Relaxed crystal structures

(N2H6)(AsF3)F2 (Pnn2), relaxed in r2SCAN:
{"group": "Pnn2", "cell": {"a": 7.727, "b": 16.029, "c": 4.352}, "sites": [["As", "4c", 0.2299, 0.2371, 0], ["N", "4c", 0.0011, 0.455, 0.2754], ["N", "4c", 0.0028, 0.9551, 0.3174], ["H", "4c", 0.0588, 0.0677, 0.5156], ["H", "4c", 0.0655, 0.4368, 0.0715], ["H", "4c", 0.064, 0.0662, 0.1222], ["H", "4c", 0.0698, 0.4367, 0.4753], ["H", "4c", 0.1269, 0.5658, 0.2843], ["H", "4c", 0.136, 0.9377, 0.3063], ["F", "4c", 0.0546, 0.2138, 0.2428], ["F", "4c", 0.1241, 0.6763, 0.7095], ["F", "4c", 0.1673, 0.093, 0.8189], ["F", "4c", 0.1718, 0.4372, 0.774], ["F", "4c", 0.2171, 0.8248, 0.7245]]}

SiBCNH3Cl5 (P21/m), relaxed in r2SCAN:
{"group": "P2_1/m", "cell": {"a": 7.324, "b": 6.986, "c": 9.095, "beta": 95.22}, "sites": [["Si", "2e", 0.2172, 0.25, 0.1563], ["B", "2e", 0.0983, 0.25, 0.4335], ["C", "2e", 0.8527, 0.25, 0.2271], ["N", "2e", 0.0509, 0.25, 0.2798], ["H", "2e", 0.8343, 0.25, 0.1074], ["H", "4f", 0.2128, 0.6231, 0.7323], ["Cl", "2e", 0.0995, 0.25, 0.9445], ["Cl", "2e", 0.3276, 0.25, 0.5111], ["Cl", "2e", 0.9267, 0.25, 0.5583], ["Cl", "4f", 0.3785, 0.0131, 0.1786]]}

Na4Mg(SCN)6 (P-31c), relaxed in r2SCAN:
{"group": "P-31c", "cell": {"a": 8.609, "c": 13.839}, "sites": [["Na", "2b", 0, 0, 0], ["Na", "2c", "1/3", "2/3", 0.25], ["Na", "4f", "1/3", "2/3", 0.5252], ["Mg", "2d", "2/3", "1/3", 0.25], ["C", "12i", 0.0036, 0.3438, 0.1356], ["N", "12i", 0.1309, 0.4695, 0.6565], ["S", "12i", 0.1608, 0.3529, 0.3918]]}
